Relaxed point defects in SrB4O7 (P21212)

Each is one defect in a periodic cell, named by the atoms that it adds and removes. Nearby atoms may have rearranged, and its site needn't be the most stable one. Unless it was free, the lattice is the bulk crystal's, which may come from another functional.

One interstitial H atom (B16HO28Sr4, net moment 1 μB), relaxed in r2SCAN with the lattice free:
49
Lattice="0.0221 -4.2348 -4.4328 0.0123 -8.4874 0.0171 -10.7784 -21.2028 0.0813" pbc="T T T"
O -1.476 -12.711 -3.765
O -1.458 -8.474 -3.77
O -9.239 -29.713 -3.719
O -9.26 -25.447 -3.729
B -6.675 -23.004 -3.582
B -4.05 -19.417 -3.643
B -6.683 -18.716 -3.597
B -4.045 -15.173 -3.645
O -3.832 -16.603 -3.464
O -3.873 -12.356 -3.441
O -6.851 -21.606 -3.257
O -6.865 -17.312 -3.309
O -5.359 -19.079 -3.132
O -5.36 -14.873 -3.147
Sr -10.735 -31.801 -2.985
Sr -10.736 -27.542 -2.999
B -2.665 -12.929 -2.981
B -2.646 -8.686 -3.001
B -8.086 -25.233 -2.909
B -8.084 -21 -2.912
O -2.961 -14.451 -2.772
O -2.966 -10.208 -2.78
O -7.789 -23.722 -2.707
O -7.781 -19.48 -2.738
O -8.471 -25.88 -1.586
O -8.426 -21.588 -1.556
O -2.398 -12.334 -1.595
O -2.405 -8.09 -1.608
B -8.09 -18.87 -1.352
Sr -5.153 -17.082 -1.369
B -2.682 -15.047 -1.388
B -2.679 -10.82 -1.398
B -8.076 -23.087 -1.34
Sr -5.357 -12.717 -1.285
O -0.01 -8.476 -1.24
O -0.02 -4.208 -1.247
O -1.488 -5.99 -0.954
O -9.26 -23.697 -0.868
O -9.294 -19.453 -0.898
O -1.482 -10.239 -0.941
B -9.471 -25.127 -0.675
B -9.479 -20.874 -0.683
B -1.306 -8.809 -0.729
B -1.309 -4.561 -0.74
O -6.903 -19.052 -0.557
H -7.07 -16.537 -0.574
O -3.873 -14.843 -0.602
O -6.884 -14.689 -0.58
O -3.869 -10.606 -0.609
